Relaxed structures from a DFT study of these cases:
- tricarbonyl(trimethylenemethane)ruthenium adsorbed on a full inhibitor layer of benzotriazole (bound by benzotriazole → C6H4N3* + ½ H2; 5.0 per nm²) on bare TiN(100)
- the reaction Ru(tmm)(CO)3 → Ru(tmm)(CO)2* + CO* (Ru(tmm)(CO)3 = tricarbonyl(trimethylenemethane)ruthenium) at a full inhibitor layer of benzotriazole (bound by benzotriazole → C6H4N3* + ½ H2; 5.0 per nm²) on bare TiN(100)
- the reaction [C6H4N3]* + Ru(tmm)(CO)3 → [C6H4N3]Ru(tmm)(CO)2* + CO (Ru(tmm)(CO)3 = tricarbonyl(trimethylenemethane)ruthenium) at a full inhibitor layer of benzotriazole (bound by benzotriazole → C6H4N3* + ½ H2; 5.0 per nm²) on bare TiN(100)
- tricarbonyl(trimethylenemethane)ruthenium adsorbed on a full inhibitor layer of benzotriazole (bound by benzotriazole → C6H4N3* + ½ H2; 5.0 per nm²), less one molecule per cell, on bare TiN(100)
- the reaction Ru(tmm)(CO)3 → Ru(tmm)(CO)2* + CO* (Ru(tmm)(CO)3 = tricarbonyl(trimethylenemethane)ruthenium) at a full inhibitor layer of benzotriazole (bound by benzotriazole → C6H4N3* + ½ H2; 5.0 per nm²), less one molecule per cell, on bare TiN(100)
- the reaction [C6H4N3]* + Ru(tmm)(CO)3 → [C6H4N3]Ru(tmm)(CO)2* + CO (Ru(tmm)(CO)3 = tricarbonyl(trimethylenemethane)ruthenium) at a full inhibitor layer of benzotriazole (bound by benzotriazole → C6H4N3* + ½ H2; 5.0 per nm²), less one molecule per cell, on bare TiN(100)

They can include metastable forms and reference structures, such as a clean host or a free molecule. Learned potentials proposed many of the starting structures, and made any amorphous part.

A slab (C55H38N104O3RuTi80), relaxed in r2SCAN+rVV10 with the first 80 atoms held:
281
Lattice="13.3585 0 0 0 13.3585 0 0 0 32.5" pbc="T T F"
N 0 0 6
N 6.679 0 6
Ti 4.676 0.668 6
Ti 11.355 0.668 6
N 2.672 1.336 6
N 9.351 1.336 6
Ti 0.668 2.004 6
Ti 7.347 2.004 6
N 5.343 2.672 6
N 12.023 2.672 6
Ti 3.34 3.34 6
Ti 10.019 3.34 6
N 1.336 4.008 6
N 8.015 4.008 6
Ti 6.011 4.676 6
Ti 12.691 4.676 6
N 4.008 5.343 6
N 10.687 5.343 6
Ti 2.004 6.011 6
Ti 8.683 6.011 6
N 0 6.679 6
N 6.679 6.679 6
Ti 4.676 7.347 6
Ti 11.355 7.347 6
N 2.672 8.015 6
N 9.351 8.015 6
Ti 0.668 8.683 6
Ti 7.347 8.683 6
N 5.343 9.351 6
N 12.023 9.351 6
Ti 3.34 10.019 6
Ti 10.019 10.019 6
N 1.336 10.687 6
N 8.015 10.687 6
Ti 6.011 11.355 6
Ti 12.691 11.355 6
N 4.008 12.023 6
N 10.687 12.023 6
Ti 2.004 12.691 6
Ti 8.683 12.691 6
Ti 0 0 8.112
Ti 6.679 0 8.112
N 4.676 0.668 8.112
N 11.355 0.668 8.112
Ti 2.672 1.336 8.112
Ti 9.351 1.336 8.112
N 0.668 2.004 8.112
N 7.347 2.004 8.112
Ti 5.343 2.672 8.112
Ti 12.023 2.672 8.112
N 3.34 3.34 8.112
N 10.019 3.34 8.112
Ti 1.336 4.008 8.112
Ti 8.015 4.008 8.112
N 6.011 4.676 8.112
N 12.691 4.676 8.112
Ti 4.008 5.343 8.112
Ti 10.687 5.343 8.112
N 2.004 6.011 8.112
N 8.683 6.011 8.112
Ti 0 6.679 8.112
Ti 6.679 6.679 8.112
N 4.676 7.347 8.112
N 11.355 7.347 8.112
Ti 2.672 8.015 8.112
Ti 9.351 8.015 8.112
N 0.668 8.683 8.112
N 7.347 8.683 8.112
Ti 5.343 9.351 8.112
Ti 12.023 9.351 8.112
N 3.34 10.019 8.112
N 10.019 10.019 8.112
Ti 1.336 10.687 8.112
Ti 8.015 10.687 8.112
N 6.011 11.355 8.112
N 12.691 11.355 8.112
Ti 4.008 12.023 8.112
Ti 10.687 12.023 8.112
N 2.004 12.691 8.112
N 8.683 12.691 8.112
N 6.684 0.004 10.234
Ti 4.69 0.66 10.22
Ti 11.328 0.673 10.241
N 2.677 1.339 10.244
Ti 0.66 2.023 10.211
Ti 7.359 2.022 10.232
Ti 3.348 3.358 10.246
Ti 6.012 4.689 10.244
Ti 12.69 4.669 10.236
Ti 1.997 5.979 10.244
Ti 4.694 7.348 10.233
Ti 11.349 7.335 10.228
N 2.667 8.008 10.242
Ti 0.644 8.669 10.217
N 12.02 9.344 10.22
Ti 3.364 10.031 10.21
Ti 10.021 10.011 10.224
N 1.332 10.683 10.233
Ti 12.662 11.349 10.214
Ti 6.012 11.353 10.226
N 4.013 12.027 10.248
Ti 2.023 12.684 10.227
Ti 8.69 12.694 10.227
N 13.354 13.356 10.24
N 9.349 1.342 10.277
N 5.342 2.675 10.251
N 12.012 2.665 10.252
Ti 10.013 3.338 10.257
N 1.341 4.001 10.27
N 8.017 4.018 10.278
N 10.678 5.336 10.268
N 4.005 5.35 10.271
Ti 8.674 6.011 10.265
N 0.002 6.669 10.253
N 6.685 6.69 10.27
N 9.346 8.01 10.285
Ti 7.345 8.685 10.262
N 5.35 9.355 10.262
N 8.015 10.683 10.257
N 10.684 12.024 10.252
Ti 2.682 1.327 12.238
N 0.697 1.939 12.228
N 7.345 2.015 12.213
N 12.708 4.641 12.215
N 5.998 4.701 12.223
N 11.361 7.338 12.218
Ti 2.646 8.006 12.222
N 3.288 10.003 12.249
N 10.028 10.007 12.21
Ti 1.337 10.686 12.219
N 8.69 12.696 12.206
Ti 0.001 13.34 12.226
N 4.638 7.412 12.259
Ti 12.055 9.366 12.32
N 6.047 11.372 12.285
Ti 6.671 13.349 12.334
N 4.678 0.665 12.379
N 11.351 0.658 12.398
Ti 5.335 2.656 12.363
Ti 12.017 2.657 12.353
N 3.341 3.333 12.408
N 10.011 3.333 12.431
Ti 1.343 3.99 12.407
Ti 7.99 4.017 12.439
Ti 4.015 5.35 12.4
Ti 10.68 5.335 12.386
N 2.002 6.007 12.414
N 8.685 6.019 12.443
Ti 6.689 6.722 12.403
Ti 13.356 6.668 12.38
Ti 9.402 8.03 12.406
N 0.671 8.681 12.367
N 7.349 8.703 12.433
Ti 5.312 9.39 12.387
Ti 8.019 10.68 12.378
N 12.692 11.357 12.367
Ti 3.996 12.046 12.376
Ti 10.682 12.024 12.387
N 1.996 12.686 12.388
Ti 9.324 1.333 12.45
N 7.297 0.291 14.299
N 12.819 2.823 14.327
N 6.003 3.01 14.347
N 11.623 9.103 14.313
N 7.167 3.703 14.448
N 11.5 5.624 14.365
N 4.748 5.864 14.423
N 12.703 6.257 14.383
N 5.949 6.497 14.392
N 4.803 10.145 14.42
N 8.77 11.053 14.366
N 4.249 11.39 14.375
N 9.998 11.64 14.384
N 8.478 0.939 14.485
N 0.672 3.411 14.459
N 10.448 8.474 14.564
H 0.822 10.216 15.076
N 12.445 2.131 15.366
N 6.663 13.349 15.392
N 5.395 2.82 15.484
N 11.174 5.106 15.511
C 12.281 9.222 15.487
N 8.307 10.776 15.55
H 3.235 0.423 15.649
N 4.189 5.902 15.605
C 13.167 6.127 15.649
C 6.159 6.976 15.64
H 8.056 8.035 15.593
N 4.897 9.675 15.625
C 1.097 3.073 15.711
H 1.779 7.048 15.715
C 3.999 11.737 15.657
C 10.342 11.728 15.691
C 8.585 1.068 15.836
C 7.288 4 15.769
N 10.314 8.188 15.83
C 0.169 9.765 15.819
H 12.32 12.626 15.778
H 3.024 4.029 16.035
H 9.074 5.212 15.991
H 10.414 2.159 16.242
C 7.202 7.726 16.176
C 3.499 12.908 16.236
C 0.076 2.275 16.284
C 0.996 6.535 16.257
C 11.49 12.203 16.331
C 7.437 0.455 16.4
C 2.241 3.405 16.444
C 6.173 3.42 16.421
C 12.183 5.407 16.367
C 5.045 6.583 16.413
C 9.263 11.182 16.427
C 8.229 4.748 16.479
C 11.438 8.645 16.459
C 4.417 10.644 16.451
C 9.542 1.673 16.658
C 0.533 9.722 17.147
C 7.109 8.047 17.509
H 1.488 10.14 17.451
C 0.14 1.821 17.606
C 1.142 6.217 17.588
C 3.434 12.935 17.613
C 2.286 2.954 17.746
C 12.343 5.099 17.722
C 11.521 12.098 17.704
C 7.227 0.396 17.781
C 6.013 3.517 17.807
C 8.037 4.861 17.837
C 4.969 6.909 17.773
C 11.819 8.61 17.803
C 4.351 10.69 17.848
C 9.292 11.129 17.825
H 12.688 1.245 18.033
C 9.318 1.611 18.017
H 7.914 8.611 17.963
H 3.067 0.468 18.101
H 2.057 6.501 18.09
C 13.046 9.153 18.123
H 12.41 12.41 18.237
H 6.344 13.272 18.182
C 1.254 2.184 18.327
H 5.193 3.018 18.305
H 11.584 4.543 18.259
C 0.153 5.521 18.317
C 6.014 7.637 18.301
H 3.136 3.226 18.359
H 8.736 5.454 18.415
H 4.145 6.573 18.39
H 4.705 9.853 18.437
H 8.441 10.761 18.384
C 10.433 11.584 18.444
C 3.854 11.846 18.409
C 6.954 4.244 18.499
C 8.185 0.979 18.576
H 11.175 8.172 18.556
H 10.035 2.075 18.686
H 0.022 9.139 19.152
H 1.347 1.874 19.362
H 0.334 5.292 19.361
H 6.003 7.891 19.356
H 2.711 8.824 19.399
H 10.508 11.551 19.524
H 3.794 11.945 19.486
H 6.865 4.352 19.573
H 8.072 0.967 19.654
O 0.984 12.165 20.116
H 1.76 7.47 20.2
C 2.395 8.34 20.315
H 4.256 10.201 20.76
C 1.251 11.264 20.77
C 3.217 8.441 21.48
C 3.89 9.692 21.642
Ru 1.657 9.76 21.885
O 12.161 8.681 21.971
C 13.222 9.109 21.951
H 2.02 7.022 22.602
H 4.436 9.873 22.559
C 2.64 7.907 22.674
C 1.625 10.723 23.535
H 3.158 8.052 23.613
O 1.639 11.278 24.536

A slab (C55H38N104O3RuTi80), relaxed in r2SCAN+rVV10 with the first 80 atoms held:
281
Lattice="13.3585 0 0 0 13.3585 0 0 0 32.5" pbc="T T F"
N 0 0 6
N 6.679 0 6
Ti 4.676 0.668 6
Ti 11.355 0.668 6
N 2.672 1.336 6
N 9.351 1.336 6
Ti 0.668 2.004 6
Ti 7.347 2.004 6
N 5.343 2.672 6
N 12.023 2.672 6
Ti 3.34 3.34 6
Ti 10.019 3.34 6
N 1.336 4.008 6
N 8.015 4.008 6
Ti 6.011 4.676 6
Ti 12.691 4.676 6
N 4.008 5.343 6
N 10.687 5.343 6
Ti 2.004 6.011 6
Ti 8.683 6.011 6
N 0 6.679 6
N 6.679 6.679 6
Ti 4.676 7.347 6
Ti 11.355 7.347 6
N 2.672 8.015 6
N 9.351 8.015 6
Ti 0.668 8.683 6
Ti 7.347 8.683 6
N 5.343 9.351 6
N 12.023 9.351 6
Ti 3.34 10.019 6
Ti 10.019 10.019 6
N 1.336 10.687 6
N 8.015 10.687 6
Ti 6.011 11.355 6
Ti 12.691 11.355 6
N 4.008 12.023 6
N 10.687 12.023 6
Ti 2.004 12.691 6
Ti 8.683 12.691 6
Ti 0 0 8.112
Ti 6.679 0 8.112
N 4.676 0.668 8.112
N 11.355 0.668 8.112
Ti 2.672 1.336 8.112
Ti 9.351 1.336 8.112
N 0.668 2.004 8.112
N 7.347 2.004 8.112
Ti 5.343 2.672 8.112
Ti 12.023 2.672 8.112
N 3.34 3.34 8.112
N 10.019 3.34 8.112
Ti 1.336 4.008 8.112
Ti 8.015 4.008 8.112
N 6.011 4.676 8.112
N 12.691 4.676 8.112
Ti 4.008 5.343 8.112
Ti 10.687 5.343 8.112
N 2.004 6.011 8.112
N 8.683 6.011 8.112
Ti 0 6.679 8.112
Ti 6.679 6.679 8.112
N 4.676 7.347 8.112
N 11.355 7.347 8.112
Ti 2.672 8.015 8.112
Ti 9.351 8.015 8.112
N 0.668 8.683 8.112
N 7.347 8.683 8.112
Ti 5.343 9.351 8.112
Ti 12.023 9.351 8.112
N 3.34 10.019 8.112
N 10.019 10.019 8.112
Ti 1.336 10.687 8.112
Ti 8.015 10.687 8.112
N 6.011 11.355 8.112
N 12.691 11.355 8.112
Ti 4.008 12.023 8.112
Ti 10.687 12.023 8.112
N 2.004 12.691 8.112
N 8.683 12.691 8.112
N 6.68 0.006 10.241
Ti 0.666 1.994 10.248
Ti 7.349 2.017 10.231
Ti 6.012 4.68 10.237
Ti 12.699 4.668 10.226
N 4.005 5.342 10.247
Ti 1.999 5.986 10.217
N 0.006 6.678 10.222
Ti 4.695 7.344 10.213
Ti 11.356 7.339 10.218
N 2.664 8.016 10.234
N 9.345 8.007 10.242
Ti 0.638 8.693 10.229
Ti 7.337 8.672 10.224
N 5.34 9.353 10.239
Ti 3.341 10.045 10.215
Ti 10.027 10.011 10.22
N 8.014 10.681 10.22
Ti 6.013 11.357 10.209
Ti 8.688 12.703 10.219
N 13.354 13.354 10.215
Ti 4.68 0.663 10.255
Ti 11.357 0.668 10.281
N 2.677 1.331 10.273
N 9.355 1.342 10.272
N 5.34 2.671 10.267
N 12.023 2.668 10.263
Ti 3.344 3.338 10.255
Ti 10.021 3.335 10.257
N 1.343 3.996 10.266
N 8.022 4.014 10.258
N 10.684 5.338 10.284
Ti 8.671 6.009 10.254
N 6.682 6.68 10.276
N 12.018 9.353 10.264
N 1.326 10.691 10.262
Ti 12.678 11.362 10.273
N 4.007 12.03 10.263
N 10.684 12.023 10.281
Ti 1.997 12.691 10.268
N 7.347 2.01 12.208
N 6.003 4.699 12.217
N 12.705 4.685 12.227
N 11.369 7.33 12.205
Ti 2.657 8.016 12.21
N 3.293 10.008 12.247
N 10.012 10.02 12.217
N 8.689 12.681 12.221
Ti 6.7 0 12.348
Ti 2.683 1.321 12.341
N 0.689 1.977 12.255
Ti 0.031 6.691 12.332
N 4.646 7.4 12.252
Ti 9.336 7.998 12.335
Ti 5.318 9.34 12.34
Ti 1.334 10.681 12.318
Ti 7.988 10.658 12.317
N 6.05 11.359 12.252
Ti 13.332 13.339 12.307
N 4.696 0.66 12.418
N 11.311 0.677 12.384
Ti 9.35 1.346 12.436
Ti 5.348 2.673 12.392
Ti 12.029 2.693 12.375
N 3.348 3.342 12.413
N 10.026 3.349 12.431
Ti 1.354 3.984 12.407
Ti 8.025 4.029 12.385
Ti 3.999 5.354 12.355
Ti 10.733 5.358 12.373
N 2.011 6.015 12.36
N 8.682 6.015 12.417
Ti 6.658 6.699 12.438
N 0.664 8.683 12.371
N 7.331 8.675 12.375
Ti 12.005 9.353 12.408
N 12.661 11.319 12.389
Ti 4.041 12.017 12.381
Ti 10.618 11.998 12.388
N 2.019 12.675 12.371
N 7.408 0.314 14.324
N 4.618 5.821 14.319
N 13.011 6.532 14.337
N 10.064 8.274 14.275
N 4.802 9.923 14.349
N 8.451 10.845 14.311
C 12.802 0.039 14.368
N 6.114 3.103 14.411
N 12.773 3.084 14.357
N 7.319 3.721 14.353
N 4.504 11.257 14.413
N 8.566 1.001 14.488
N 0.695 3.524 14.47
N 5.822 6.411 14.525
N 11.226 8.94 14.482
O 2.413 1.225 14.647
N 11.875 5.864 14.669
O 1.463 10.839 14.685
N 9.549 11.516 14.711
H 2.038 8.05 14.963
O 12.222 0.097 15.34
N 9.501 7.822 15.35
N 7.708 10.349 15.265
N 3.89 5.693 15.385
N 6.826 13.335 15.432
N 12.195 2.868 15.493
H 9.602 5.003 15.533
C 0.298 6.839 15.485
N 4.882 9.357 15.512
C 2.149 0.687 15.648
N 5.651 3.006 15.632
C 7.648 4.046 15.621
C 1.667 11.539 15.598
C 1.445 7.591 15.749
C 4.485 11.544 15.717
C 8.703 1.127 15.841
C 0.955 3.514 15.808
C 11.383 8.938 15.835
H 4.457 0.356 15.882
C 5.855 6.656 15.868
N 11.776 5.707 15.957
H 3.08 3.84 16.082
C 8.776 4.674 16.146
C 9.48 11.457 16.072
H 10.48 2.293 16.209
H 7.704 7.666 16.294
H 13.167 10.063 16.325
C 7.6 0.469 16.429
C 13.114 3.129 16.45
C 6.588 3.587 16.435
C 4.636 6.182 16.404
C 10.288 8.217 16.373
C 4.703 10.344 16.423
C 8.326 10.706 16.409
C 4.308 12.774 16.392
C 12.876 6.294 16.522
C 9.646 1.766 16.647
C 2.127 3.676 16.557
C 6.792 7.264 16.706
C 12.325 9.503 16.7
H 11.074 12.659 16.876
Ru 1.988 12.715 16.989
C 1.791 7.758 17.072
C 10.257 12.006 17.096
H 2.669 8.343 17.316
C 8.81 4.822 17.512
H 12.728 11.98 17.508
C 10.115 8.015 17.744
C 7.976 10.442 17.738
C 7.433 0.401 17.817
H 12.924 0.425 17.822
C 12.997 3.087 17.843
C 6.634 3.766 17.822
C 4.342 6.249 17.772
C 4.792 10.319 17.824
C 4.364 12.716 17.789
C 13.354 12.79 17.847
C 2.009 3.594 17.928
C 13.263 6.432 17.857
C 9.449 1.718 18.008
H 9.691 5.267 17.96
C 6.493 7.322 18.05
H 7.111 9.841 17.959
H 3.405 5.868 18.15
C 1.046 7.164 18.11
H 9.265 7.46 18.114
C 12.126 9.316 18.05
H 4.396 0.296 18.324
H 12.05 2.862 18.314
C 7.75 4.387 18.337
H 4.986 9.389 18.342
H 1.059 10.385 18.251
H 6.625 13.193 18.252
C 9.901 11.744 18.396
H 5.826 3.421 18.456
H 2.901 3.702 18.535
C 4.649 11.507 18.487
C 8.365 1.04 18.594
C 0.774 3.358 18.57
C 5.29 6.817 18.587
C 11.049 8.576 18.573
C 1.623 11.222 18.629
H 10.14 2.237 18.662
H 12.671 6.004 18.655
H 7.211 7.769 18.729
C 8.777 10.958 18.723
H 12.81 9.754 18.762
C 0.994 12.485 18.827
H 1.371 7.311 19.135
C 1.832 0.211 19.17
H 1.423 1.209 19.173
H 2.495 10.97 19.211
H 10.497 12.173 19.195
H 7.825 4.537 19.408
H 10.957 8.474 19.648
H 4.742 11.543 19.566
H 8.275 1.016 19.674
H 0.734 3.356 19.653
H 5.12 6.878 19.657
H 2.707 0.029 19.781
H 8.544 10.771 19.766

A slab (C55H38N104O3RuTi80), relaxed in r2SCAN+rVV10 with the first 80 atoms held:
281
Lattice="13.3585 0 0 0 13.3585 0 0 0 32.5" pbc="T T F"
N 0 0 6
N 6.679 0 6
Ti 4.676 0.668 6
Ti 11.355 0.668 6
N 2.672 1.336 6
N 9.351 1.336 6
Ti 0.668 2.004 6
Ti 7.347 2.004 6
N 5.343 2.672 6
N 12.023 2.672 6
Ti 3.34 3.34 6
Ti 10.019 3.34 6
N 1.336 4.008 6
N 8.015 4.008 6
Ti 6.011 4.676 6
Ti 12.691 4.676 6
N 4.008 5.343 6
N 10.687 5.343 6
Ti 2.004 6.011 6
Ti 8.683 6.011 6
N 0 6.679 6
N 6.679 6.679 6
Ti 4.676 7.347 6
Ti 11.355 7.347 6
N 2.672 8.015 6
N 9.351 8.015 6
Ti 0.668 8.683 6
Ti 7.347 8.683 6
N 5.343 9.351 6
N 12.023 9.351 6
Ti 3.34 10.019 6
Ti 10.019 10.019 6
N 1.336 10.687 6
N 8.015 10.687 6
Ti 6.011 11.355 6
Ti 12.691 11.355 6
N 4.008 12.023 6
N 10.687 12.023 6
Ti 2.004 12.691 6
Ti 8.683 12.691 6
Ti 0 0 8.112
Ti 6.679 0 8.112
N 4.676 0.668 8.112
N 11.355 0.668 8.112
Ti 2.672 1.336 8.112
Ti 9.351 1.336 8.112
N 0.668 2.004 8.112
N 7.347 2.004 8.112
Ti 5.343 2.672 8.112
Ti 12.023 2.672 8.112
N 3.34 3.34 8.112
N 10.019 3.34 8.112
Ti 1.336 4.008 8.112
Ti 8.015 4.008 8.112
N 6.011 4.676 8.112
N 12.691 4.676 8.112
Ti 4.008 5.343 8.112
Ti 10.687 5.343 8.112
N 2.004 6.011 8.112
N 8.683 6.011 8.112
Ti 0 6.679 8.112
Ti 6.679 6.679 8.112
N 4.676 7.347 8.112
N 11.355 7.347 8.112
Ti 2.672 8.015 8.112
Ti 9.351 8.015 8.112
N 0.668 8.683 8.112
N 7.347 8.683 8.112
Ti 5.343 9.351 8.112
Ti 12.023 9.351 8.112
N 3.34 10.019 8.112
N 10.019 10.019 8.112
Ti 1.336 10.687 8.112
Ti 8.015 10.687 8.112
N 6.011 11.355 8.112
N 12.691 11.355 8.112
Ti 4.008 12.023 8.112
Ti 10.687 12.023 8.112
N 2.004 12.691 8.112
N 8.683 12.691 8.112
N 6.683 0.008 10.25
Ti 4.679 0.658 10.244
Ti 0.67 1.997 10.228
Ti 7.346 2.024 10.226
N 5.335 2.673 10.243
Ti 3.338 3.343 10.249
Ti 6.011 4.688 10.241
Ti 12.691 4.666 10.231
Ti 1.996 5.985 10.232
N 0.003 6.674 10.239
Ti 4.692 7.347 10.219
Ti 11.352 7.329 10.228
N 2.664 8.014 10.241
N 9.345 8.006 10.241
Ti 0.637 8.687 10.238
Ti 7.34 8.676 10.233
N 5.344 9.357 10.247
Ti 3.348 10.041 10.219
Ti 10.032 10.015 10.223
N 8.02 10.681 10.237
Ti 6.023 11.358 10.216
Ti 8.69 12.701 10.214
N -0.001 13.352 10.205
Ti 11.356 0.663 10.256
N 2.676 1.33 10.266
N 9.353 1.348 10.254
N 12.019 2.665 10.253
Ti 10.014 3.346 10.257
N 1.34 3.998 10.271
N 8.014 4.017 10.283
N 4.002 5.345 10.257
N 10.679 5.334 10.278
Ti 8.67 6.002 10.261
N 6.681 6.685 10.276
N 12.019 9.347 10.265
N 1.33 10.685 10.262
Ti 12.679 11.358 10.27
N 4.012 12.027 10.257
N 10.686 12.025 10.268
Ti 1.999 12.684 10.263
N 0.695 1.965 12.234
N 7.333 2.023 12.202
N 5.997 4.704 12.23
N 12.702 4.651 12.225
N 11.364 7.329 12.202
Ti 2.657 8.005 12.219
N 10.024 10.018 12.211
N 6.074 11.37 12.246
N 8.688 12.696 12.203
Ti 2.662 1.326 12.332
Ti 5.322 2.637 12.344
N 4.643 7.409 12.254
Ti 9.342 7.982 12.333
N 3.309 10.006 12.262
Ti 1.355 10.664 12.319
Ti 8.022 10.651 12.344
Ti 13.339 13.329 12.285
N 4.692 0.659 12.406
N 11.321 0.677 12.373
Ti 9.358 1.385 12.389
Ti 12.042 2.652 12.356
N 3.337 3.342 12.397
N 10.018 3.346 12.435
Ti 1.336 3.999 12.413
Ti 7.96 4.039 12.438
Ti 4.014 5.349 12.372
Ti 10.715 5.316 12.406
N 2.002 6.011 12.389
N 8.672 6.008 12.431
Ti 0.01 6.689 12.35
Ti 6.66 6.727 12.432
N 0.661 8.673 12.393
N 7.341 8.688 12.4
Ti 5.318 9.366 12.353
Ti 11.994 9.359 12.407
N 12.664 11.313 12.356
Ti 4.038 12.047 12.37
Ti 10.622 12.042 12.412
N 2.026 12.669 12.361
Ti 6.729 13.351 12.363
N 12.832 2.801 14.341
N 5.911 2.975 14.328
N 12.8 6.364 14.338
N 10.05 8.233 14.277
N 8.693 10.945 14.329
C 12.974 12.838 14.314
N 7.522 0.359 14.377
N 8.626 1.152 14.367
N 4.672 5.869 14.357
N 4.923 10.086 14.375
N 4.556 11.408 14.384
N 0.615 3.509 14.509
N 7.037 3.699 14.519
N 11.647 5.664 14.476
N 5.848 6.529 14.515
N 11.178 8.945 14.504
N 9.762 11.756 14.534
O 2.306 1.214 14.614
O 1.639 10.673 14.69
O 12.654 12.225 15.213
N 9.494 7.738 15.337
N 12.377 2.254 15.43
N 5.199 2.779 15.407
N 3.952 5.815 15.438
H 1.741 7.753 15.353
N 8.127 10.507 15.415
N 7.068 0.138 15.574
C 2.146 0.631 15.611
H 10.338 3.072 15.648
C 13.31 6.535 15.575
N 5.195 9.63 15.553
C 1.876 11.415 15.565
H 4.463 0.61 15.701
C 8.836 1.512 15.656
N 11.401 5.353 15.721
C 4.67 11.794 15.661
C 0.881 3.429 15.844
C 7.028 4.007 15.846
C 5.869 6.903 15.827
C 11.311 8.936 15.861
C 9.833 11.891 15.893
C 1.068 7.239 16.03
C 9.703 2.433 16.238
H 2.764 4.429 16.195
H 8.776 5.236 16.241
H 7.666 8.041 16.166
C 4.466 13.05 16.273
H 11.251 0.111 16.385
C 7.862 0.839 16.425
C 13.199 2.669 16.425
C 5.87 3.405 16.401
C 4.67 6.435 16.405
C 10.239 8.169 16.379
H 13.081 10.068 16.369
C 5.072 10.671 16.412
C 8.819 11.064 16.436
C 12.419 5.888 16.458
C 1.932 3.899 16.637
C 7.893 4.756 16.649
C 6.78 7.623 16.61
C 12.231 9.515 16.738
C 10.583 12.709 16.754
Ru 2.189 12.62 16.918
C 1.248 7.287 17.394
C 9.645 2.562 17.606
H 12.979 11.743 17.594
C 10.049 7.967 17.748
C 4.696 13.102 17.651
C 7.815 0.98 17.816
C 13.082 2.511 17.811
C 5.559 3.509 17.761
C 12.639 5.92 17.838
C 4.373 6.612 17.764
H 2.077 7.857 17.794
C 5.342 10.769 17.782
C 8.628 10.928 17.815
C 6.485 7.776 17.942
C 0.27 12.54 17.915
H 13.179 0.162 17.957
C 1.828 3.699 17.997
C 7.571 4.847 17.984
H 4.649 0.714 18.127
H 10.272 3.307 18.083
H 9.228 7.36 18.105
C 12.012 9.343 18.089
C 10.377 12.567 18.107
H 12.221 2.014 18.239
H 4.661 3.052 18.159
H 3.471 6.194 18.187
H 1.452 10.183 18.165
H 7.872 10.259 18.196
C 0.377 6.625 18.284
H 5.664 9.905 18.339
H 7.092 0.438 18.407
C 8.732 1.831 18.39
C 5.159 11.989 18.384
C 6.429 4.234 18.539
H 11.957 5.431 18.523
C 5.297 7.283 18.524
C 2.035 11.034 18.497
C 0.719 3.058 18.586
H 2.609 4.082 18.644
H 8.22 5.414 18.642
H 7.195 8.295 18.577
C 10.939 8.58 18.594
C 9.433 11.668 18.642
H 12.698 9.794 18.797
C 1.355 12.252 18.809
H 10.938 13.195 18.789
H 2.977 10.807 18.98
C 2.141 0.014 19.153
H 1.672 0.982 19.236
H 0.568 6.694 19.349
H 5.362 12.105 19.443
H 8.721 1.98 19.464
H 6.233 4.357 19.598
H 5.127 7.42 19.586
H 0.656 2.996 19.667
H 10.833 8.473 19.667
H 9.326 11.59 19.718
H 3.071 13.22 19.682
